Relaxed structures from a DFT study of interstitial N at the perfect screw dislocation in Si (Fd-3m)

They can include metastable forms and reference structures, such as a clean host or a free molecule. Learned potentials proposed many of the starting structures, and made any amorphous part.

The defect in the dipole's cell (NSi576, charge -1), relaxed in r2SCAN:
577
Lattice="20.3435 -18.8596 1.9249 19.8426 18.8596 -1.9245 0 0 15.3992" pbc="T T T"
Si 28.891 9.812 -0.954
Si 13.282 8.968 -0.688
Si 26.658 9.066 -0.727
Si 13.279 6.612 -0.624
Si 15.502 9.776 -0.55
Si 24.412 13.009 -0.573
Si 17.764 5.876 -0.459
Si 24.442 5.922 -0.528
Si 19.973 9.039 -0.491
Si 22.195 9.844 -0.533
Si 15.499 12.135 -0.518
Si 22.188 12.203 -0.482
Si 19.983 6.683 -0.448
Si 17.718 12.936 -0.442
Si 17.793 3.522 -0.318
Si 17.695 15.291 -0.312
Si 19.907 16.106 -0.29
Si 13.57 -0.453 0.049
Si 15.735 0.363 -0.027
Si 39.051 0.385 0.013
Si 28.807 0.473 0.018
Si 19.847 18.458 -0.045
Si 5.597 0.442 0.081
Si 24.651 -3.504 0.396
Si 13.504 -2.812 0.36
Si 5.486 2.787 0.358
Si 34.498 3.458 0.384
Si 26.866 -2.687 0.535
Si 32.273 2.634 0.509
Si 11.319 -3.703 0.644
Si 7.718 3.511 0.608
Si 11.306 -6.022 0.718
Si 7.711 5.886 0.703
Si 29.142 -6.657 0.844
Si 30.016 6.659 0.845
Si 29.143 -9.023 0.92
Si 30.02 9.02 0.92
Si 9.054 -6.688 1.044
Si 9.925 6.657 1.05
Si 9.925 9.022 0.97
Si 31.35 -5.865 1.184
Si 27.788 3.621 1.239
Si 27.775 5.954 1.17
Si 12.159 9.771 1.189
Si 25.546 9.849 1.241
Si 31.326 -3.479 1.286
Si 14.41 5.844 1.345
Si 25.544 12.214 1.302
Si 6.763 -2.665 1.379
Si 12.204 2.678 1.35
Si 16.632 6.646 1.44
Si 23.326 6.705 1.407
Si 16.625 9.003 1.39
Si 23.319 9.063 1.375
Si 18.846 9.807 1.433
Si 14.374 12.921 1.393
Si 4.544 -3.487 1.501
Si 33.568 -2.792 1.531
N 29.404 0.14 1.546
Si 25.587 2.78 1.53
Si 14.426 3.486 1.492
Si 21.106 5.903 1.484
Si 18.837 12.163 1.475
Si 21.055 12.968 1.465
Si 10.286 -0.55 1.603
Si 18.919 2.735 1.639
Si 21.131 3.546 1.616
Si 21.027 15.323 1.604
Si 33.419 -0.451 1.804
Si 25.573 0.423 1.848
Si 23.387 -0.375 1.92
Si 2.195 0.418 1.906
Si 12.405 0.354 1.883
Si 18.989 0.384 1.905
Si 35.661 0.355 1.911
Si 16.783 -0.432 1.955
Si 6.678 -0.339 2.027
Si 19.153 -16.122 2.181
Si 21.365 -15.305 2.202
Si 21.286 -3.536 2.21
Si 16.832 -2.785 2.186
Si 21.347 -12.95 2.332
Si 19.09 -6.7 2.338
Si 21.309 -5.892 2.349
Si 14.62 -3.59 2.29
Si 23.499 -2.721 2.257
Si 35.641 2.7 2.259
Si 4.36 3.576 2.284
Si 16.874 -12.225 2.372
Si 23.566 -12.145 2.408
Si 16.873 -9.865 2.423
Si 23.567 -9.787 2.441
Si 19.095 -9.058 2.381
Si 14.631 -5.946 2.42
Si 14.65 -13.034 2.461
Si 25.795 -6.618 2.516
Si 10.154 -2.774 2.511
Si 12.412 -9.095 2.622
Si 25.787 -8.975 2.578
Si 12.416 -6.746 2.63
Si 28.04 -3.462 2.587
Si 31.145 3.477 2.561
Si 28.03 -5.836 2.707
Si 8.813 2.869 2.654
Si 31.153 5.84 2.696
Si 8.711 0.562 2.931
Si 28.893 9.823 2.899
Si 7.934 -5.868 3.036
Si 11.059 5.851 3.042
Si 32.5 -6.735 3.103
Si 28.868 0.561 3.075
Si 28.907 2.872 3.143
Si 26.668 6.702 3.148
Si 26.664 9.063 3.139
Si 7.946 -3.499 3.155
Si 30.235 -2.695 3.24
Si 11.061 3.485 3.182
Si 13.284 6.635 3.227
Si 13.277 8.997 3.161
Si 24.443 5.924 3.328
Si 15.503 9.783 3.298
Si 22.192 9.838 3.313
Si 15.495 12.14 3.328
Si 24.407 13 3.264
Si 34.701 -3.582 3.448
Si 17.757 5.869 3.388
Si 19.977 6.677 3.397
Si 19.97 9.033 3.355
Si 22.186 12.196 3.363
Si 17.715 12.942 3.406
Si 3.394 -2.717 3.482
Si 15.565 2.697 3.474
Si 17.782 3.512 3.525
Si 24.465 3.568 3.451
Si 17.692 15.299 3.537
Si 36.916 -2.782 3.552
Si 22.252 2.766 3.561
Si 19.904 16.109 3.562
Si 3.243 -0.377 3.819
Si 36.862 -0.428 3.778
Si 26.77 -0.33 3.796
Si 15.606 0.355 3.829
Si 22.304 0.414 3.823
Si 39.073 0.384 3.832
Si 19.834 18.459 3.823
Si 13.381 -0.46 3.93
Si 20.111 -0.402 3.854
Si 5.407 0.437 3.897
Si 32.472 0.353 3.883
Si 22.493 -16.092 4.1
Si 18.019 -15.349 4.136
Si 17.954 -3.569 4.126
Si 20.165 -2.754 4.104
Si 24.637 -3.49 4.249
Si 13.49 -2.805 4.208
Si 5.473 2.796 4.209
Si 18.002 -12.992 4.275
Si 24.688 -12.929 4.335
Si 20.223 -12.182 4.266
Si 20.219 -9.825 4.308
Si 15.756 -6.727 4.332
Si 22.437 -6.66 4.3
Si 17.974 -5.924 4.257
Si 34.515 3.484 4.251
Si 13.536 -12.244 4.434
Si 15.756 -9.084 4.364
Si 22.441 -9.018 4.35
Si 24.658 -5.851 4.398
Si 26.85 -2.661 4.375
Si 30.392 -0.548 4.384
Si 32.295 2.679 4.392
Si 26.91 -12.147 4.506
Si 13.539 -9.891 4.5
Si 26.912 -9.791 4.519
Si 11.258 -3.528 4.458
Si 7.658 3.686 4.494
Si 11.265 -5.903 4.554
Si 7.67 6.005 4.568
Si 29.149 -6.678 4.692
Si 30.016 6.649 4.689
Si 29.141 -9.037 4.766
Si 9.93 9.027 4.821
Si 30.019 9.012 4.766
Si 9.05 -6.672 4.901
Si 9.923 6.669 4.895
Si 31.4 -6.01 5.019
Si 27.792 5.905 5.05
Si 31.4 -3.688 5.083
Si 27.793 3.543 5.148
Si 12.163 9.77 5.064
Si 25.532 9.869 5.084
Si 6.771 -2.696 5.199
Si 12.213 2.649 5.226
Si 14.409 5.832 5.191
Si 16.625 9.001 5.237
Si 23.313 9.065 5.224
Si 25.53 12.224 5.152
Si 4.55 -3.503 5.337
Si 14.433 3.469 5.344
Si 21.098 5.906 5.331
Si 16.631 6.642 5.289
Si 23.317 6.707 5.255
Si 18.848 9.807 5.28
Si 18.841 12.164 5.321
Si 14.384 12.914 5.252
Si 21.061 12.973 5.312
Si 33.589 -2.805 5.383
Si 25.572 2.787 5.392
Si 21.037 15.33 5.45
Si 8.69 0.532 5.452
Si 18.909 2.737 5.484
Si 21.121 3.551 5.461
Si 6.571 -0.372 5.731
Si 33.671 -0.444 5.696
Si 18.973 0.384 5.727
Si 25.645 0.44 5.688
Si 16.782 -0.434 5.756
Si 23.435 -0.37 5.778
Si 2.197 0.416 5.801
Si 35.836 0.361 5.774
Si 12.299 0.323 5.875
Si 19.16 -16.125 6.022
Si 21.372 -15.314 6.046
Si 16.825 -2.785 6.026
Si 14.615 -3.595 6.134
Si 21.287 -3.53 6.065
Si 23.5 -2.715 6.116
Si 35.676 2.702 6.106
Si 4.357 3.574 6.139
Si 21.352 -12.958 6.179
Si 16.881 -12.214 6.225
Si 19.098 -9.051 6.233
Si 19.092 -6.695 6.192
Si 21.311 -5.887 6.202
Si 14.66 -13.018 6.323
Si 23.571 -12.155 6.257
Si 16.877 -9.856 6.275
Si 23.565 -9.798 6.289
Si 14.631 -5.95 6.26
Si 12.406 -9.091 6.444
Si 25.792 -9.016 6.422
Si 12.408 -6.734 6.431
Si 25.787 -6.654 6.359
Si 28.01 -3.507 6.413
Si 8.822 2.755 6.361
Si 31.122 3.473 6.433
Si 28.014 -5.871 6.549
Si 10.163 -2.883 6.504
Si 31.133 5.844 6.555
Si 28.889 9.816 6.744
Si 10.266 -0.578 6.78
Si 30.409 -0.619 6.802
Si 7.917 -5.864 6.893
Si 11.042 5.846 6.886
Si 32.509 -6.738 6.997
Si 7.915 -3.498 7.032
Si 30.266 -2.929 6.964
Si 11.03 3.478 7.005
Si 26.645 6.743 6.967
Si 13.286 8.961 7.009
Si 26.651 9.087 6.973
Si 28.91 2.755 7.071
Si 13.281 6.607 7.074
Si 15.504 9.772 7.149
Si 24.41 13.012 7.123
Si 17.762 5.878 7.239
Si 24.434 5.931 7.173
Si 19.98 6.685 7.249
Si 19.971 9.041 7.207
Si 22.193 9.846 7.164
Si 15.504 12.13 7.181
Si 22.187 12.205 7.216
Si 34.711 -3.591 7.3
Si 3.412 -2.718 7.323
Si 15.58 2.707 7.332
Si 24.444 3.576 7.304
Si 17.722 12.933 7.257
Si 36.923 -2.785 7.411
Si 22.232 2.769 7.408
Si 17.79 3.523 7.378
Si 17.701 15.288 7.388
Si 19.912 16.105 7.41
Si 32.44 0.32 7.603
Si 22.269 0.416 7.647
Si 13.569 -0.452 7.746
Si 3.37 -0.375 7.678
Si 20.068 -0.402 7.692
Si 26.657 -0.375 7.71
Si 36.895 -0.434 7.678
Si 15.733 0.364 7.668
Si 39.077 0.387 7.706
Si 19.855 18.457 7.658
Si 5.595 0.442 7.779
Si 22.488 -16.09 7.959
Si 18.041 -15.339 7.984
Si 17.941 -3.565 7.974
Si 20.151 -2.753 7.952
Si 28.774 0.535 8.001
Si 18.014 -12.985 8.123
Si 20.231 -12.179 8.112
Si 22.438 -6.663 8.149
Si 17.964 -5.922 8.106
Si 24.641 -3.505 8.096
Si 13.503 -2.811 8.058
Si 5.485 2.786 8.057
Si 34.526 3.47 8.089
Si 24.689 -12.93 8.194
Si 20.223 -9.824 8.156
Si 15.75 -9.084 8.215
Si 22.444 -9.019 8.198
Si 15.745 -6.726 8.183
Si 24.66 -5.863 8.243
Si 26.862 -2.699 8.24
Si 32.307 2.649 8.215
Si 13.523 -12.234 8.287
Si 13.522 -9.869 8.348
Si 11.319 -3.702 8.343
Si 7.717 3.508 8.307
Si 26.904 -12.13 8.405
Si 26.908 -9.78 8.397
Si 11.306 -6.02 8.417
Si 7.71 5.883 8.403
Si 29.147 -6.677 8.541
Si 30.013 6.669 8.544
Si 29.145 -9.039 8.619
Si 30.02 9.028 8.62
Si 9.054 -6.685 8.743
Si 9.926 9.013 8.672
Si 9.925 6.65 8.75
Si 31.376 -5.943 8.886
Si 27.753 3.684 8.939
Si 27.76 6.005 8.869
Si 12.166 9.745 8.895
Si 25.539 9.865 8.94
Si 31.375 -3.586 8.975
Si 14.409 5.845 9.048
Si 25.54 12.225 9.001
Si 6.762 -2.664 9.078
Si 12.204 2.679 9.05
Si 16.632 6.646 9.141
Si 23.318 6.714 9.106
Si 16.625 9.003 9.092
Si 23.314 9.071 9.074
Si 18.846 9.807 9.134
Si 14.383 12.908 9.097
Si 4.542 -3.485 9.198
Si 33.593 -2.81 9.231
Si 25.565 2.795 9.23
Si 14.426 3.487 9.193
Si 21.099 5.908 9.183
Si 18.837 12.162 9.178
Si 21.055 12.968 9.166
Si 10.286 -0.548 9.302
Si 18.909 2.738 9.339
Si 21.119 3.551 9.316
Si 21.027 15.322 9.307
Si 33.537 -0.459 9.516
Si 25.502 0.434 9.546
Si 23.334 -0.379 9.62
Si 2.2 0.416 9.608
Si 12.406 0.355 9.582
Si 18.972 0.387 9.605
Si 35.743 0.358 9.609
Si 16.771 -0.431 9.655
Si 6.675 -0.339 9.727
Si 19.161 -16.121 9.878
Si 21.371 -15.305 9.901
Si 21.278 -3.539 9.909
Si 16.829 -2.784 9.886
Si 21.349 -12.95 10.032
Si 19.089 -6.7 10.038
Si 21.307 -5.893 10.049
Si 14.618 -3.59 9.989
Si 23.489 -2.722 9.957
Si 35.663 2.702 9.961
Si 4.361 3.575 9.984
Si 16.882 -12.22 10.072
Si 23.567 -12.147 10.107
Si 16.875 -9.862 10.123
Si 23.566 -9.789 10.14
Si 19.097 -9.057 10.08
Si 14.63 -5.945 10.119
Si 14.659 -13.026 10.163
Si 25.791 -6.628 10.214
Si 10.154 -2.772 10.21
Si 12.412 -9.092 10.321
Si 25.786 -8.983 10.278
Si 12.416 -6.743 10.329
Si 28.039 -3.497 10.28
Si 31.155 3.486 10.255
Si 28.028 -5.864 10.402
Si 8.812 2.868 10.355
Si 31.151 5.85 10.395
Si 28.796 0.569 10.493
Si 8.71 0.562 10.631
Si 28.891 9.831 10.599
Si 7.933 -5.864 10.735
Si 11.059 5.85 10.745
Si 32.517 -6.77 10.814
Si 28.906 2.876 10.78
Si 26.653 6.734 10.845
Si 26.657 9.085 10.838
Si 7.946 -3.496 10.854
Si 30.267 -2.815 10.886
Si 11.061 3.483 10.883
Si 13.284 6.633 10.935
Si 13.278 8.994 10.874
Si 24.435 5.937 11.024
Si 15.504 9.78 11.002
Si 22.191 9.84 11.016
Si 15.496 12.137 11.035
Si 24.407 13.001 10.969
Si 24.449 3.582 11.15
Si 17.756 5.87 11.09
Si 19.976 6.678 11.1
Si 19.969 9.035 11.058
Si 22.185 12.197 11.066
Si 17.715 12.941 11.111
Si 34.711 -3.595 11.153
Si 3.394 -2.719 11.184
Si 15.564 2.698 11.176
Si 17.78 3.513 11.229
Si 17.69 15.298 11.245
Si 36.924 -2.788 11.254
Si 22.24 2.77 11.259
Si 19.902 16.108 11.267
Si 26.769 -0.335 11.419
Si 3.242 -0.378 11.523
Si 36.886 -0.434 11.494
Si 15.604 0.356 11.533
Si 22.274 0.418 11.524
Si 32.543 0.361 11.527
Si 39.088 0.383 11.54
Si 19.832 18.458 11.537
Si 13.38 -0.459 11.632
Si 20.089 -0.402 11.553
Si 5.407 0.437 11.6
Si 30.434 -0.582 11.692
Si 22.495 -16.093 11.801
Si 18.035 -15.344 11.837
Si 17.951 -3.57 11.826
Si 20.161 -2.754 11.804
Si 24.642 -3.483 11.941
Si 13.49 -2.803 11.908
Si 5.473 2.796 11.91
Si 34.523 3.485 11.947
Si 18.009 -12.987 11.975
Si 24.687 -12.931 12.035
Si 20.229 -12.179 11.966
Si 20.222 -9.821 12.008
Si 22.444 -9.015 12.05
Si 15.755 -6.727 12.031
Si 22.441 -6.656 11.999
Si 17.973 -5.924 11.956
Si 13.539 -12.242 12.133
Si 15.757 -9.084 12.063
Si 24.663 -5.847 12.095
Si 26.863 -2.662 12.063
Si 32.303 2.68 12.083
Si 26.91 -12.15 12.206
Si 13.538 -9.889 12.2
Si 26.911 -9.795 12.219
Si 11.258 -3.526 12.157
Si 7.657 3.687 12.195
Si 11.265 -5.9 12.254
Si 7.67 6.006 12.27
Si 29.147 -6.686 12.394
Si 30.017 6.656 12.386
Si 29.14 -9.044 12.466
Si 9.928 9.031 12.525
Si 30.019 9.018 12.462
Si 9.05 -6.667 12.601
Si 9.922 6.671 12.596
Si 31.402 -6.03 12.713
Si 27.791 5.911 12.717
Si 31.406 -3.715 12.787
Si 27.797 3.553 12.8
Si 12.157 9.784 12.772
Si 25.533 9.868 12.792
Si 6.772 -2.696 12.9
Si 12.214 2.649 12.929
Si 14.409 5.831 12.897
Si 16.626 9.001 12.941
Si 23.313 9.065 12.926
Si 25.531 12.223 12.857
Si 4.55 -3.502 13.04
Si 14.433 3.469 13.048
Si 21.099 5.906 13.034
Si 16.631 6.641 12.992
Si 23.317 6.708 12.959
Si 18.848 9.806 12.983
Si 18.841 12.164 13.024
Si 14.377 12.919 12.954
Si 21.062 12.972 13.015
Si 33.588 -2.808 13.076
Si 25.576 2.795 13.07
Si 8.691 0.532 13.152
Si 18.91 2.737 13.186
Si 21.122 3.551 13.166
Si 21.037 15.329 13.152
Si 25.653 0.449 13.342
Si 6.572 -0.371 13.433
Si 23.442 -0.369 13.445
Si 33.644 -0.447 13.403
Si 18.973 0.385 13.435
Si 16.782 -0.434 13.46
Si 2.196 0.415 13.509
Si 35.817 0.356 13.469
Si 12.3 0.323 13.578
Si 19.164 -16.126 13.726
Si 21.376 -15.314 13.748
Si 16.826 -2.785 13.727
Si 14.616 -3.594 13.835
Si 21.292 -3.528 13.762
Si 23.508 -2.712 13.813
Si 35.668 2.697 13.808
Si 4.357 3.575 13.84
Si 21.353 -12.958 13.88
Si 16.883 -12.212 13.924
Si 19.099 -9.05 13.933
Si 19.094 -6.693 13.891
Si 21.314 -5.885 13.901
Si 14.662 -13.016 14.022
Si 23.572 -12.154 13.957
Si 16.878 -9.855 13.975
Si 23.566 -9.797 13.989
Si 14.632 -5.948 13.96
Si 12.407 -9.088 14.143
Si 25.792 -9.014 14.121
Si 12.408 -6.732 14.131
Si 25.788 -6.652 14.058
Si 28.007 -3.499 14.104
Si 30.361 -0.595 14.11
Si 8.822 2.755 14.061
Si 31.116 3.485 14.121
Si 28.011 -5.864 14.245
Si 10.164 -2.883 14.204
Si 31.138 5.85 14.248
Si 10.266 -0.578 14.482
Si 7.917 -5.864 14.594
Si 30.249 -2.863 14.607
Si 11.042 5.848 14.586
Si 32.495 -6.718 14.712
Si 7.916 -3.498 14.733
Si 28.903 2.752 14.691
Si 11.029 3.479 14.705
Si 26.66 6.715 14.668
Si 34.696 -3.586 15.005
Si 3.412 -2.718 15.026
Si 15.582 2.704 15.034
Si 24.462 3.566 15.003
Si 36.909 -2.781 15.115
Si 22.247 2.765 15.105
Si 26.662 -0.375 15.349
Si 32.314 0.306 15.251
Si 22.303 0.413 15.345
Si 3.372 -0.375 15.381
Si 20.092 -0.401 15.391
Si 36.857 -0.431 15.389
Si 22.488 -16.09 15.662
Si 18.035 -15.342 15.684
Si 17.947 -3.563 15.673
Si 20.159 -2.752 15.651
Si 18.011 -12.987 15.823
Si 20.229 -12.18 15.812
Si 22.439 -6.663 15.849
Si 17.967 -5.92 15.806
Si 24.69 -12.928 15.895
Si 20.223 -9.825 15.856
Si 15.752 -9.081 15.914
Si 22.443 -9.019 15.898
Si 15.748 -6.724 15.883
Si 24.66 -5.861 15.942
Si 13.524 -12.229 15.984
Si 13.525 -9.865 16.047
Si 26.905 -12.125 16.105
Si 26.909 -9.773 16.097
